Relaxed structures: P42/m La2Pd2O5(110) on Ibam SiS2(100)

1 cell of La2Pd2O5(110) on 1 of SiS2(100), with [001] along [001]; the film is strained by +0.5% and −1.5% in the plane and +0.8% along its normal. The learned potential PET-MAD placed the film on the substrate, for up to three pairs of terminations. DFT then relaxed up to 6 Å on each side of the interface, with the rest of the substrate held and the rest of the film rigid, and the same atoms of each slab alone.

The interface (20 La, 50 O, 20 Pd, 28 S and 14 Si atoms), relaxed in r2SCAN+rVV10:
132
Lattice="5.5245 0 0 0 9.4937 0 0 0 57.6" pbc="T T F"
S 0.016 1.127 7.071
S 2.779 8.351 7.061
Si 1.398 9.482 8.229
Si 4.161 9.481 8.229
S 2.78 1.13 9.384
S 0.018 8.331 9.376
S 0.009 3.623 9.926
S 2.771 5.868 9.932
Si 1.39 4.743 11.102
Si 4.152 4.742 11.102
S 2.772 3.606 12.263
S 0.009 5.869 12.271
S 0 1.128 12.731
S 2.762 8.365 12.731
Si 1.381 0 13.898
Si 4.143 0 13.898
S 2.762 1.128 15.065
S 0 8.365 15.065
S 0 3.619 15.521
S 2.762 5.875 15.521
Si 1.381 4.747 16.688
Si 4.143 4.747 16.688
S 2.762 3.619 17.855
S 0 5.875 17.855
S 0 1.128 18.31
S 2.762 8.365 18.31
Si 1.381 0 19.478
Si 4.143 0 19.478
S 2.762 1.128 20.645
S 0 8.365 20.645
S 2.751 5.91 21.015
S 5.513 3.675 21.074
Si 1.369 4.823 22.22
Si 4.133 4.822 22.22
S 2.751 3.742 23.445
S 5.513 5.961 23.395
S 5.513 1.008 23.654
S 2.752 8.147 23.964
Si 1.368 9.49 24.942
Si 4.135 9.49 24.943
S 2.751 1.282 25.904
S 5.514 8.516 26.237
La 2.76 5.55 26.448
O 1.401 3.781 27.127
O 4.117 3.78 27.127
Pd 5.521 5.129 27.658
O 1.402 6.541 28.034
O 4.116 6.541 28.034
La 5.521 1.824 28.379
Pd 2.759 3.435 28.615
O 1.332 0.161 29.05
O 4.186 0.161 29.051
Pd 2.759 6.146 29.509
La 5.522 7.921 29.695
O 1.404 2.976 30.034
O 4.114 2.976 30.034
Pd 5.521 4.41 30.399
La 2.76 0.792 30.732
O 1.343 5.819 30.912
O 4.174 5.819 30.912
O 1.332 8.601 31.892
O 4.187 8.601 31.892
La 2.759 4.06 32.045
Pd 5.522 0.543 32.411
O 1.419 1.954 32.798
O 4.1 1.955 32.797
La 5.52 6.614 33.024
Pd 2.759 8.23 33.311
O 1.377 4.848 33.774
O 4.141 4.848 33.774
Pd 2.76 1.469 34.236
La 5.522 3.083 34.519
O 1.418 7.739 34.747
O 4.099 7.741 34.746
Pd 5.521 9.153 35.131
La 2.759 5.591 35.534
O 1.341 1.078 35.662
O 4.178 1.079 35.661
O 1.339 3.867 36.644
O 4.179 3.868 36.644
La 2.76 8.851 36.772
Pd 5.522 5.29 37.17
O 1.419 6.701 37.557
O 4.1 6.702 37.556
La 5.52 1.867 37.783
Pd 2.759 3.484 38.07
O 1.377 0.101 38.533
O 4.141 0.102 38.533
Pd 2.76 6.216 38.995
La 5.522 7.829 39.278
O 1.418 2.992 39.506
O 4.099 2.994 39.505
Pd 5.521 4.406 39.89
La 2.759 0.845 40.293
O 1.341 5.824 40.421
O 4.178 5.826 40.42
O 1.339 8.614 41.403
O 4.179 8.615 41.403
La 2.76 4.104 41.531
Pd 5.522 0.543 41.929
O 1.419 1.954 42.316
O 4.1 1.955 42.315
La 5.52 6.614 42.542
Pd 2.759 8.23 42.829
O 1.377 4.848 43.292
O 4.141 4.848 43.292
Pd 2.76 1.469 43.754
La 5.522 3.083 44.037
O 1.418 7.739 44.265
O 4.099 7.741 44.264
Pd 5.521 9.153 44.649
La 2.758 5.636 45.023
O 1.335 1.091 45.165
O 4.184 1.089 45.166
O 1.345 3.871 46.146
O 4.169 3.867 46.146
La 2.757 8.907 46.352
Pd 5.519 5.281 46.656
O 1.402 6.711 47.029
O 4.112 6.711 47.03
La 5.52 1.758 47.375
Pd 2.756 3.533 47.54
O 1.328 0.038 48.017
O 4.181 0.041 48.021
Pd 2.755 6.265 48.445
La 5.516 7.888 48.707
O 4.121 3.15 49.027
O 1.389 3.154 49.026
Pd 5.515 4.566 49.434
O 1.399 5.928 49.941
O 4.109 5.927 49.942
La 2.751 4.165 50.546

The strained slab of P42/m La2Pd2O5(110) alone (20 La, 50 O and 20 Pd atoms), relaxed in r2SCAN+rVV10:
90
Lattice="5.5245 0 0 0 9.4937 0 0 0 38.4" pbc="T T F"
La 2.761 5.549 7.188
O 1.407 3.778 7.801
O 4.115 3.778 7.801
Pd 5.523 5.125 8.336
O 1.396 6.541 8.717
O 4.126 6.541 8.717
La 5.523 1.822 9.033
Pd 2.761 3.423 9.292
O 1.334 0.162 9.701
O 4.189 0.162 9.701
Pd 2.761 6.145 10.197
La 5.524 7.933 10.358
O 1.403 2.967 10.705
O 4.119 2.967 10.705
Pd 5.523 4.403 11.072
La 2.761 0.786 11.393
O 1.345 5.81 11.59
O 4.177 5.81 11.59
O 1.335 8.599 12.557
O 4.188 8.6 12.558
La 2.761 4.049 12.721
Pd 0 0.54 13.081
O 1.421 1.951 13.467
O 4.102 1.952 13.467
La 5.522 6.611 13.693
Pd 2.761 8.227 13.98
O 1.379 4.845 14.443
O 4.143 4.846 14.443
Pd 2.762 1.466 14.905
La 5.524 3.079 15.188
O 1.42 7.736 15.416
O 4.101 7.738 15.415
Pd 5.523 9.15 15.8
La 2.761 5.588 16.203
O 1.343 1.075 16.331
O 4.179 1.076 16.331
O 1.341 3.865 17.314
O 4.181 3.865 17.313
La 2.761 8.848 17.441
Pd 0 5.287 17.839
O 1.421 6.698 18.226
O 4.102 6.699 18.226
La 5.522 1.864 18.452
Pd 2.761 3.481 18.739
O 1.379 0.098 19.202
O 4.143 0.099 19.202
Pd 2.762 6.213 19.664
La 5.524 7.826 19.947
O 1.42 2.989 20.175
O 4.101 2.991 20.174
Pd 5.523 4.403 20.559
La 2.761 0.842 20.962
O 1.343 5.822 21.09
O 4.179 5.823 21.09
O 1.341 8.611 22.072
O 4.181 8.612 22.072
La 2.761 4.101 22.2
Pd 0 0.54 22.598
O 1.421 1.951 22.985
O 4.102 1.952 22.985
La 5.522 6.611 23.211
Pd 2.761 8.227 23.498
O 1.379 4.845 23.961
O 4.143 4.846 23.961
Pd 2.762 1.466 24.423
La 5.524 3.079 24.706
O 1.42 7.736 24.934
O 4.101 7.738 24.933
Pd 5.523 9.15 25.318
La 2.76 5.633 25.692
O 1.337 1.088 25.834
O 4.186 1.086 25.835
O 1.347 3.868 26.815
O 4.171 3.864 26.815
La 2.758 8.904 27.022
Pd 5.521 5.278 27.325
O 1.404 6.708 27.698
O 4.114 6.708 27.699
La 5.521 1.755 28.044
Pd 2.757 3.53 28.209
O 1.33 0.035 28.686
O 4.183 0.038 28.69
Pd 2.756 6.262 29.114
La 5.518 7.885 29.377
O 4.123 3.146 29.697
O 1.39 3.151 29.695
Pd 5.517 4.563 30.103
O 1.401 5.925 30.61
O 4.111 5.924 30.611
La 2.753 4.162 31.215

The interface (20 La, 50 O, 20 Pd, 28 S and 14 Si atoms), relaxed in r2SCAN+rVV10:
132
Lattice="5.5245 0 0 0 9.4937 0 0 0 57.6" pbc="T T F"
S 0.016 1.127 7.184
S 2.779 8.351 7.175
Si 1.398 9.482 8.342
Si 4.161 9.481 8.343
S 2.78 1.13 9.497
S 0.018 8.331 9.489
S 0.009 3.623 10.039
S 2.771 5.868 10.046
Si 1.39 4.743 11.215
Si 4.152 4.742 11.215
S 2.772 3.606 12.376
S 0.009 5.869 12.385
S 0 1.128 12.844
S 2.762 8.365 12.844
Si 1.381 0 14.011
Si 4.143 0 14.011
S 2.762 1.128 15.179
S 0 8.365 15.179
S 0 3.619 15.634
S 2.762 5.875 15.634
Si 1.381 4.747 16.801
Si 4.143 4.747 16.801
S 2.762 3.619 17.968
S 0 5.875 17.968
S 0 1.128 18.424
S 2.762 8.365 18.424
Si 1.381 0 19.591
Si 4.143 0 19.591
S 2.762 1.128 20.758
S 0 8.365 20.758
S 5.448 3.641 21.203
S 2.686 5.878 21.175
Si 1.304 4.775 22.37
Si 4.062 4.769 22.37
S 5.443 5.9 23.537
S 2.681 3.687 23.579
S 5.382 1.151 23.86
S 2.62 8.286 24.004
Si 1.261 0.08 25.051
Si 3.976 0.083 25.052
S 2.617 1.241 26.218
S 5.379 8.453 26.26
O 1.161 2.788 27.918
O 4.056 2.788 27.919
La 2.609 7.452 28.08
Pd 5.371 4.239 28.317
O 1.221 5.731 28.747
O 3.996 5.731 28.747
La 5.371 1.068 28.97
Pd 2.608 2.527 29.274
O 1.25 8.571 29.511
O 3.967 8.571 29.51
Pd 2.608 5.212 30.141
La 5.371 6.837 30.447
O 1.251 1.984 30.72
O 3.965 1.984 30.72
Pd 5.37 3.424 31.093
La 2.608 9.378 31.368
O 1.19 4.862 31.571
O 4.025 4.861 31.571
O 1.2 7.663 32.521
O 4.017 7.663 32.521
La 2.608 3.117 32.676
Pd 5.371 9.069 33.057
O 1.268 0.987 33.443
O 3.949 0.988 33.443
La 5.369 5.647 33.669
Pd 2.608 7.263 33.957
O 1.225 3.88 34.42
O 3.99 3.881 34.419
Pd 2.609 0.502 34.881
La 5.371 2.115 35.164
O 1.267 6.772 35.392
O 3.948 6.774 35.392
Pd 5.37 8.185 35.776
La 2.608 4.624 36.179
O 1.19 0.11 36.307
O 4.026 0.111 36.307
O 1.188 2.9 37.29
O 4.027 2.901 37.289
La 2.608 7.884 37.417
Pd 5.371 4.322 37.816
O 1.268 5.733 38.202
O 3.949 5.734 38.202
La 5.369 0.9 38.428
Pd 2.608 2.516 38.716
O 1.225 8.627 39.179
O 3.99 8.628 39.178
Pd 2.609 5.249 39.64
La 5.371 6.862 39.923
O 1.267 2.025 40.151
O 3.948 2.027 40.151
Pd 5.37 3.438 40.535
La 2.608 9.371 40.938
O 1.19 4.857 41.066
O 4.026 4.858 41.066
O 1.188 7.647 42.049
O 4.027 7.647 42.048
La 2.608 3.137 42.177
Pd 5.371 9.069 42.575
O 1.268 0.987 42.961
O 3.949 0.988 42.961
La 5.369 5.647 43.187
Pd 2.608 7.263 43.475
O 1.225 3.88 43.938
O 3.99 3.881 43.937
Pd 2.609 0.502 44.399
La 5.371 2.115 44.682
O 1.267 6.772 44.91
O 3.948 6.774 44.91
Pd 5.37 8.185 45.294
La 2.607 4.634 45.672
O 1.201 0.097 45.835
O 4.015 0.095 45.835
O 1.192 2.893 46.792
O 4.019 2.89 46.792
La 2.607 7.867 46.959
Pd 5.367 4.335 47.242
O 1.244 5.774 47.624
O 3.965 5.774 47.625
La 5.366 0.921 47.901
Pd 2.603 2.528 48.221
O 1.245 8.674 48.879
O 3.968 8.676 48.882
Pd 2.603 5.242 49.083
La 5.367 6.649 49.402
O 1.214 2.021 49.629
O 3.99 2.02 49.626
Pd 5.364 3.545 50.025
La 2.604 0.277 50.268
O 1.175 4.976 50.428
O 4.029 4.98 50.43

The strained slab of P42/m La2Pd2O5(110) alone (20 La, 50 O and 20 Pd atoms), relaxed in r2SCAN+rVV10:
90
Lattice="5.5245 0 0 0 9.4937 0 0 0 35.84" pbc="T T F"
O 1.165 2.806 6.675
O 4.043 2.805 6.676
La 2.604 7.445 6.832
Pd 5.366 4.248 7.077
O 1.216 5.746 7.498
O 3.991 5.745 7.499
La 5.367 1.13 7.694
Pd 2.604 2.546 8.025
O 1.243 8.583 8.211
O 3.968 8.583 8.207
Pd 2.603 5.229 8.896
La 5.367 6.853 9.192
O 1.242 1.994 9.471
O 3.966 1.993 9.47
Pd 5.366 3.436 9.849
La 2.605 9.399 10.101
O 1.183 4.88 10.321
O 4.023 4.88 10.321
O 1.199 7.681 11.255
O 4.011 7.682 11.255
La 2.604 3.132 11.418
Pd 5.367 9.083 11.796
O 1.264 1 12.183
O 3.945 1.001 12.182
La 5.365 5.66 12.409
Pd 2.604 7.276 12.696
O 1.222 3.893 13.159
O 3.986 3.894 13.159
Pd 2.605 0.515 13.621
La 5.367 2.128 13.904
O 1.263 6.785 14.132
O 3.944 6.787 14.131
Pd 5.366 8.198 14.516
La 2.604 4.637 14.919
O 1.186 0.123 15.047
O 4.023 0.125 15.046
O 1.184 2.913 16.029
O 4.024 2.914 16.029
La 2.605 7.897 16.157
Pd 5.367 4.336 16.555
O 1.264 5.747 16.942
O 3.945 5.748 16.941
La 5.365 0.913 17.168
Pd 2.604 2.53 17.455
O 1.222 8.64 17.918
O 3.986 8.641 17.918
Pd 2.605 5.262 18.38
La 5.367 6.875 18.663
O 1.263 2.038 18.891
O 3.944 2.04 18.89
Pd 5.366 3.452 19.275
La 2.604 9.384 19.677
O 1.186 4.87 19.805
O 4.023 4.872 19.805
O 1.184 7.66 20.788
O 4.024 7.661 20.788
La 2.605 3.15 20.916
Pd 5.367 9.083 21.314
O 1.264 1 21.701
O 3.945 1.001 21.7
La 5.365 5.66 21.927
Pd 2.604 7.276 22.214
O 1.222 3.893 22.677
O 3.986 3.894 22.677
Pd 2.605 0.515 23.139
La 5.367 2.128 23.422
O 1.263 6.785 23.65
O 3.944 6.787 23.649
Pd 5.366 8.198 24.034
La 2.603 4.647 24.411
O 1.197 0.111 24.574
O 4.011 0.109 24.575
O 1.189 2.906 25.531
O 4.015 2.903 25.531
La 2.603 7.881 25.698
Pd 5.363 4.349 25.981
O 1.241 5.787 26.363
O 3.961 5.788 26.365
La 5.362 0.934 26.64
Pd 2.599 2.541 26.96
O 1.241 8.687 27.619
O 3.965 8.689 27.622
Pd 2.6 5.255 27.822
La 5.363 6.663 28.141
O 1.21 2.034 28.369
O 3.986 2.033 28.366
Pd 5.36 3.558 28.764
La 2.6 0.29 29.007
O 1.172 4.99 29.167
O 4.025 4.993 29.169
